Relaxed structures: Pn-3m Ag2O(100) on I-42d SiO2(001)

1 cell of Ag2O(100) on 1 of SiO2(001), with [001] along [100]; the film is strained by +3.3% and +3.3% in the plane and −6.8% along its normal. The learned potential PET-MAD placed the film on the substrate, for up to three pairs of terminations. DFT then relaxed up to 6 Å on each side of the interface, with the rest of the substrate held and the rest of the film rigid, and the same atoms of each slab alone.

The interface (20 Ag, 30 O and 10 Si atoms), relaxed in r2SCAN+rVV10:
60
Lattice="4.8856 0 0 0 4.8856 0 0 0 51.84" pbc="T T F"
O 2.179 3.161 6.719
Si 2.685 4.274 7.606
O 4.204 4.529 8.021
O 1.787 0.417 8.465
Si 0.332 0.199 9.145
O 4.628 1.563 9.76
O 0.553 3.999 10.32
Si 0.057 2.606 10.953
O 3.629 2.931 11.82
O 1.199 1.95 11.884
Si 2.443 2.443 12.786
O 2.97 1.221 13.699
O 1.916 3.664 13.699
Si 2.443 0 14.611
O 1.221 0.527 15.523
O 3.664 4.359 15.523
Si 0 0 16.435
O 4.359 1.221 17.348
O 0.527 3.664 17.348
Si 0 2.443 18.26
O 1.222 1.91 19.172
O 3.663 2.978 19.168
Si 2.43 2.479 20.077
O 1.87 3.735 20.927
O 2.961 1.298 21.045
Si 2.436 0.021 21.884
O 3.689 4.277 22.702
O 1.222 0.554 22.831
Si 0.055 4.667 23.709
Ag 2.609 2.329 24.368
O 0.706 3.401 24.402
O 4.234 0.82 24.774
Ag 3.048 4.613 26.182
Ag 0.467 1.92 26.322
O 1.868 3.276 27.275
Ag 0.748 4.608 28.341
Ag 3.187 2.167 28.36
O 4.497 1.026 29.451
Ag 0.833 2.249 30.55
Ag 3.276 4.685 30.551
O 2.053 3.466 31.656
Ag 3.281 2.246 32.753
Ag 0.832 4.691 32.757
O 4.497 1.026 33.861
Ag 0.833 2.249 34.959
Ag 3.276 4.685 34.961
O 2.053 3.466 36.066
Ag 3.281 2.246 37.163
Ag 0.832 4.691 37.167
O 4.497 1.026 38.271
Ag 0.833 2.249 39.369
Ag 3.276 4.685 39.37
O 2.053 3.466 40.475
Ag 3.293 2.239 41.591
Ag 0.838 4.694 41.602
O 4.504 1.03 42.74
Ag 1.025 2.204 43.748
Ag 3.324 4.513 43.744
O 2.328 3.208 44.947
Ag 0.801 4.727 45.088

The strained slab of Pn-3m Ag2O(100) alone (20 Ag and 10 O atoms), relaxed in r2SCAN+rVV10:
30
Lattice="4.8856 0 0 0 4.8856 0 0 0 33.6" pbc="T T F"
Ag 3.296 2.336 6.66
O 4.857 0.864 6.839
Ag 0.956 2.174 8.044
Ag 3.572 4.711 8.036
O 2.148 3.564 9.043
Ag 3.317 2.308 10.192
Ag 0.909 4.742 10.192
O 4.509 1.043 11.29
Ag 0.845 2.265 12.389
Ag 3.288 4.701 12.39
O 2.065 3.482 13.495
Ag 3.293 2.263 14.592
Ag 0.844 4.707 14.596
O 4.509 1.043 15.7
Ag 0.845 2.265 16.798
Ag 3.288 4.701 16.8
O 2.065 3.482 17.905
Ag 3.293 2.263 19.001
Ag 0.844 4.707 19.006
O 4.509 1.043 20.109
Ag 0.845 2.265 21.208
Ag 3.288 4.701 21.209
O 2.065 3.482 22.314
Ag 3.304 2.256 23.43
Ag 0.85 4.71 23.441
O 4.516 1.046 24.579
Ag 1.037 2.22 25.587
Ag 3.336 4.529 25.583
O 2.34 3.224 26.786
Ag 0.813 4.743 26.927
